Relaxed structures: V14MoIr

One point defect at a time was put into V14MoIr: V vacancy (site 1 of 5); Ir-on-V antisite (site 2 of 5); V vacancy (site 5 of 5). The perfect cell has 32 atoms. Its lattice was held, and the atoms relaxed.

V14MoIr (P4/mmm), relaxed in r2SCAN:
{"group": "P4/mmm", "cell": {"a": 5.977, "c": 5.983}, "sites": [["Ir", "1d", 0.5, 0.5, 0.5], ["Mo", "1b", 0, 0, 0.5], ["V", "1a", 0, 0, 0], ["V", "1c", 0.5, 0.5, 0], ["V", "2e", 0, 0.5, 0.5], ["V", "2f", 0, 0.5, 0], ["V", "8r", 0.2499, 0.2499, 0.248]]}

V14MoIr (P4/mmm), relaxed in PBEsol:
{"group": "P4/mmm", "cell": {"a": 5.933, "c": 5.942}, "sites": [["Ir", "1d", 0.5, 0.5, 0.5], ["Mo", "1b", 0, 0, 0.5], ["V", "1a", 0, 0, 0], ["V", "1c", 0.5, 0.5, 0], ["V", "2e", 0, 0.5, 0.5], ["V", "2f", 0, 0.5, 0], ["V", "8r", 0.2496, 0.2496, 0.2474]]}

A neutral V vacancy (site 1 of 5) in V14MoIr (P4/mmm), 32-atom cell, relaxed in r2SCAN:
{"group": "I4/mmm", "cell": {"a": 8.453, "c": 11.967}, "sites": [["Ir", "4d", 0, 0.5, 0.25], ["Mo", "4e", 0, 0, 0.2493], ["V", "2b", 0, 0, 0.5], ["V", "4c", 0, 0.5, 0], ["V", "8f", 0.25, 0.25, 0.25], ["V", "8h", 0.2416, 0.2416, 0.5], ["V", "16n", 0, 0.2414, 0.1163], ["V", "16n", 0, 0.2526, 0.3723]]}

A neutral V vacancy (site 1 of 5) in V14MoIr (P4/mmm), 32-atom cell, relaxed in PBEsol:
{"group": "I4/mmm", "cell": {"a": 8.39, "c": 11.885}, "sites": [["Ir", "4d", 0, 0.5, 0.25], ["Mo", "4e", 0, 0, 0.249], ["V", "2b", 0, 0, 0.5], ["V", "4c", 0, 0.5, 0], ["V", "8f", 0.25, 0.25, 0.25], ["V", "8h", 0.2428, 0.2428, 0.5], ["V", "16n", 0, 0.2429, 0.1173], ["V", "16n", 0, 0.2515, 0.3733]]}

A neutral Ir-on-V antisite (site 2 of 5) in V14MoIr (P4/mmm), 32-atom cell, relaxed in r2SCAN:
{"group": "I4/mmm", "cell": {"a": 8.453, "c": 11.967}, "sites": [["Ir", "2a", 0, 0, 0], ["Ir", "4e", 0, 0, 0.25], ["Mo", "4d", 0, 0.5, 0.25], ["V", "2b", 0, 0, 0.5], ["V", "4c", 0, 0.5, 0], ["V", "8f", 0.25, 0.25, 0.25], ["V", "8h", 0.2486, 0.2486, 0.5], ["V", "16n", 0, 0.2505, 0.3761], ["V", "16n", 0, 0.2522, 0.1246]]}

A neutral Ir-on-V antisite (site 2 of 5) in V14MoIr (P4/mmm), 32-atom cell, relaxed in PBEsol:
{"group": "I4/mmm", "cell": {"a": 8.39, "c": 11.885}, "sites": [["Ir", "2a", 0, 0, 0], ["Ir", "4e", 0, 0, 0.25], ["Mo", "4d", 0, 0.5, 0.25], ["V", "2b", 0, 0, 0.5], ["V", "4c", 0, 0.5, 0], ["V", "8f", 0.25, 0.25, 0.25], ["V", "8h", 0.2491, 0.2491, 0.5], ["V", "16n", 0, 0.2508, 0.3764], ["V", "16n", 0, 0.2527, 0.1244]]}

A neutral V vacancy (site 5 of 5) in V14MoIr (P4/mmm), 32-atom cell, relaxed in r2SCAN:
31
Lattice="-5.9772 5.9772 0 -5.9772 -5.9772 0 5.9772 0 5.9834" pbc="T T T"
V -8.953 -2.976 0.005
V -5.912 -5.912 0.064
V -5.919 -3.052 0.064
V -3.049 -3.049 0.063
V -9.029 0.058 0.064
V -7.468 -1.491 1.477
V -4.455 -1.469 1.506
V -1.482 -1.482 1.463
V -7.446 1.522 1.506
V -4.502 1.475 1.476
V -1.568 1.489 1.486
V -4.489 4.409 1.486
V -3.055 -5.901 2.915
V -5.901 -3.055 2.915
Mo 0.054 0.054 2.932
Ir -2.985 -2.985 2.996
V -0.003 -2.97 3.012
Mo -6.005 -0.028 3.004
V -2.97 -0.003 3.012
Ir -2.973 3.004 3.007
V -4.487 1.49 4.425
V -1.481 -4.498 4.522
V -4.498 -1.481 4.522
V -1.513 -1.513 4.503
V 1.49 -1.496 4.501
V -1.496 1.49 4.501
V 1.515 1.515 4.513
V -1.485 4.492 4.494
V 3.01 -0.044 5.941
V -0.044 3.01 5.941
V -0.028 -0.028 5.952

A neutral V vacancy (site 5 of 5) in V14MoIr (P4/mmm), 32-atom cell, relaxed in PBEsol:
31
Lattice="-5.9328 5.9328 0 -5.9328 -5.9328 0 5.9328 0 5.9424" pbc="T T T"
V -8.887 -2.954 0.001
V -5.868 -5.868 0.06
V -5.885 -3.014 0.054
V -3.025 -3.025 0.061
V -8.947 0.048 0.054
V -7.412 -1.479 1.463
V -4.431 -1.459 1.489
V -1.471 -1.471 1.452
V -7.392 1.502 1.489
V -4.468 1.464 1.463
V -1.547 1.478 1.474
V -4.455 4.386 1.474
V -3.026 -5.863 2.904
V -5.863 -3.026 2.904
Mo 0.051 0.051 2.921
Ir -2.966 -2.966 2.973
V -0.005 -2.949 2.989
Mo -5.959 -0.026 2.985
V -2.949 -0.005 2.989
Ir -2.952 2.981 2.985
V -4.453 1.479 4.405
V -1.471 -4.463 4.492
V -4.463 -1.471 4.492
V -1.499 -1.499 4.468
V 1.476 -1.481 4.474
V -1.481 1.476 4.474
V 1.498 1.498 4.484
V -1.475 4.458 4.469
V -0.026 -0.026 5.915
V 2.987 -0.041 5.903
V -0.041 2.987 5.903
